Relaxed structures from a DFT study of the gas-phase protolysis MoOCl4 + CH3OH → MoO(CH3O)Cl3 + HCl

They can include metastable forms and fragments. Learned potentials proposed many of the starting structures.

A free molecule (1 C, 3 Cl, 3 H, 1 Mo and 2 O atoms, singlet), relaxed in ωB97X-D3(BJ):
10
pbc="F F F"
Mo -0.147 -1.286 -0.029
C 0.511 1.625 0.046
H -0.055 1.871 -0.869
H -0.107 1.835 0.936
H 1.444 2.204 0.085
O 0.835 0.25 0.028
Cl -0.67 -0.706 -2.189
Cl -0.785 -0.795 2.121
Cl -2.044 -2.563 -0.106
O 1.017 -2.434 -0.022

The reactants' complex (1 C, 4 Cl, 4 H, 1 Mo and 2 O atoms, singlet), relaxed in ωB97X-D3(BJ):
12
pbc="F F F"
Mo -1.445 -0.257 0.67
Cl -1.123 1.303 2.3
Cl -0.309 -1.758 2.011
Cl -1.068 -1.7 -1.075
Cl -1.795 1.411 -0.842
O -2.981 -0.682 1.012
C 1.506 0.346 -1.05
H 0.824 0.826 -1.763
H 2.436 0.93 -0.983
H 1.717 -0.68 -1.384
O 0.842 0.347 0.222
H 1.396 -0.087 0.883
